Relaxed structures: P63/mmc MoS2(0001) on R-3m Ba3As2O8(0001)

3 cells of MoS2(0001) on 1 of Ba3As2O8(0001), with [01-10] along [1-210]; the film is strained by +4.6% and +4.6% in the plane and −1.8% along its normal. The learned potential PET-MAD placed the film on the substrate, for up to three pairs of terminations. DFT then relaxed up to 6 Å on each side of the interface, with the rest of the substrate held and the rest of the film rigid, and the same atoms of each slab alone.

The interface (6 As, 9 Ba, 12 Mo, 24 O and 24 S atoms), relaxed in r2SCAN+rVV10:
75
Lattice="5.7519 0 0 -2.8759 4.9813 0 0 0 57.6" pbc="T T F"
Ba -2.872 4.979 7.017
O 2.861 0.076 7.444
O 4.256 2.444 7.452
O 1.511 2.469 7.455
As 2.876 1.66 8.045
Ba 0.002 3.325 9.531
O 2.876 4.978 9.473
O 2.876 1.651 9.741
As 0 0 11.166
O 0 1.603 11.722
O -1.488 4.18 11.722
O 1.488 4.18 11.722
Ba 2.876 1.66 12.29
Ba 0 3.321 13.937
O 1.388 0.801 14.505
O 4.364 0.801 14.505
O 2.876 3.378 14.505
As 0 0 15.085
O 0 3.321 16.516
Ba 2.876 1.66 16.648
O 0 0 16.779
As 0 3.321 18.21
O -1.388 2.519 18.79
O 1.388 2.519 18.79
O 0 4.924 18.79
Ba 0 0 19.358
Ba 2.876 1.66 21.005
O -0.001 1.721 21.569
O -1.386 4.121 21.572
O 1.386 4.12 21.578
As -0.001 3.32 22.128
O 2.867 1.647 23.59
Ba 0.005 0.007 23.766
O -0.008 3.31 23.818
As 2.875 1.659 25.284
O 1.541 0.804 25.885
O 4.286 0.933 25.876
O 2.801 3.247 25.87
Ba 0 3.32 26.281
S 0.951 1.643 29.273
S 3.822 3.307 29.272
S 0.951 4.97 29.273
Mo 2.866 1.646 30.784
Mo -0.01 3.306 30.791
Mo 2.867 4.967 30.784
S 0.95 1.644 32.299
S 3.823 3.306 32.299
S 0.95 4.968 32.298
S 2.868 1.644 35.384
S -0.008 3.305 35.384
S 2.868 4.965 35.384
Mo 0.95 1.645 36.899
Mo 3.826 3.305 36.899
Mo 0.95 4.965 36.899
S 2.867 1.643 38.417
S -0.009 3.304 38.417
S 2.867 4.964 38.417
S 0.948 1.645 41.47
S 3.824 3.305 41.47
S 0.948 4.966 41.47
Mo 2.867 1.644 42.985
Mo -0.009 3.305 42.985
Mo 2.867 4.965 42.985
S 0.949 1.643 44.502
S 3.825 3.303 44.502
S 0.949 4.964 44.502
S 2.872 1.649 47.545
S -0.004 3.309 47.545
S 2.872 4.97 47.545
Mo 0.953 1.648 49.062
Mo 3.829 3.308 49.062
Mo 0.953 4.968 49.062
S 2.871 1.647 50.577
S -0.005 3.308 50.577
S 2.871 4.968 50.577

The strained slab of P63/mmc MoS2(0001) alone (12 Mo and 24 S atoms), relaxed in r2SCAN+rVV10:
36
Lattice="5.7519 0 0 -2.8759 4.9813 0 0 0 34.56" pbc="T T F"
S 0.952 1.646 6.637
S 3.828 3.307 6.637
S 0.952 4.967 6.637
Mo 2.869 1.646 8.148
Mo -0.007 3.307 8.148
Mo 2.869 4.967 8.148
S 0.952 1.646 9.659
S 3.828 3.306 9.659
S 0.952 4.967 9.659
S 2.869 1.638 12.72
S -0.007 3.299 12.72
S 2.869 4.959 12.72
Mo 0.951 1.639 14.236
Mo 3.827 3.299 14.236
Mo 0.951 4.96 14.236
S 2.868 1.637 15.753
S -0.008 3.298 15.753
S 2.868 4.958 15.753
S 0.949 1.639 18.806
S 3.825 3.299 18.806
S 0.949 4.96 18.806
Mo 2.868 1.638 20.321
Mo -0.008 3.299 20.321
Mo 2.868 4.959 20.321
S 0.95 1.637 21.838
S 3.826 3.297 21.838
S 0.95 4.958 21.838
S 2.873 1.643 24.881
S -0.003 3.303 24.881
S 2.873 4.964 24.881
Mo 0.954 1.642 26.398
Mo 3.83 3.302 26.398
Mo 0.954 4.963 26.398
S 2.872 1.641 27.913
S -0.004 3.301 27.913
S 2.872 4.962 27.913
